Relaxed surfaces of Sb2SiO5 (C2/c)

Miller indices refer to the conventional cell with roughly a = 17.2 Å, b = 4.8 Å, c = 5.5 Å, beta = 101.1°. A slab's termination, or an adsorbate's site, needn't be the most stable one. Unless it was free, the lattice is the bulk crystal's, which may come from another functional.

A (100) slab (20 O, 8 Sb and 4 Si atoms), relaxed in r2SCAN+rVV10:
32
Lattice="4.7633 0 0 0 5.4579 0 0 0 30.013" pbc="T T F"
O 2.018 2.263 7.148
O 2.745 4.992 7.148
Sb 3.279 1.15 8.105
Sb 1.484 3.879 8.105
O 1.881 0.656 9.503
O 2.882 3.385 9.503
O 0.011 2.158 10.749
O 4.752 4.886 10.749
Si 0.933 0.787 10.799
Si 3.83 3.516 10.799
O 1.749 0.88 12.191
O 3.014 3.609 12.191
Sb 3.353 0.436 13.453
Sb 1.41 3.165 13.453
O 2.622 2.001 14.474
O 2.141 4.73 14.474
O 4.523 0.686 15.539
O 0.241 3.415 15.539
Sb 3.792 2.251 16.56
Sb 0.972 4.98 16.56
O 0.632 1.807 17.821
O 4.131 4.536 17.821
Si 1.448 1.9 19.214
Si 3.315 4.629 19.214
O 2.37 0.529 19.264
O 2.393 3.258 19.264
O 0.5 2.031 20.51
O 4.263 4.759 20.51
Sb 3.866 1.537 21.908
Sb 0.897 4.266 21.908
O 0.363 0.424 22.865
O 4.4 3.153 22.865

A (20-1) slab (30 O, 12 Sb and 6 Si atoms), relaxed in r2SCAN+rVV10 with the first 20 atoms held:
48
Lattice="4.7633 0 0 2.3817 9.2479 0 0 0 29.2573" pbc="T T F"
Sb 3.784 8.7 11.515
O 4.184 4.03 12.113
O 5.029 1.481 12.172
Si 3.315 5.311 12.571
O 4.184 6.591 13.03
O 5.029 9.14 12.971
Sb 3.784 1.922 13.628
O 2.382 4.748 13.815
Sb 5.743 7.575 14.002
O 5.342 2.906 14.599
O 4.498 0.356 14.658
Si 1.448 4.186 15.058
O 5.342 5.466 15.516
O 4.498 8.015 15.457
Sb 0.98 0.797 16.114
O 2.382 3.623 16.301
Sb 3.784 6.45 16.488
O 4.184 1.781 17.085
O 2.647 8.479 17.145
Si 3.315 3.061 17.544
O 4.27 5.705 7.686
Sb 3.279 3.821 7.827
O 4.651 8.404 7.853
O 2.127 2.07 8.066
Si 4.228 7.027 8.537
Sb 3.323 0.665 8.603
O 1.946 4.737 9.051
O 2.75 7.276 9.221
O 4.181 3.048 9.5
Si 1.852 6.106 9.882
O 5.118 6.753 9.953
O 2.388 0.624 10.376
Sb 5.525 3.076 10.886
O 2.273 5.834 11.432
O 5.103 6.841 17.931
O 4.03 4.397 18.091
O 2.263 2.463 18.66
Sb 6.449 8.718 18.83
Sb 5.714 5.231 18.94
O 2.521 6.982 19.489
O 0.919 0.377 19.699
Si 1.479 1.861 19.942
O 5.001 2.897 20.264
O 5.022 6.022 20.656
O 2.493 1.817 21.23
O 2.748 4.627 21.252
Sb 3.266 6.55 21.256
Sb 3.828 3.105 21.829
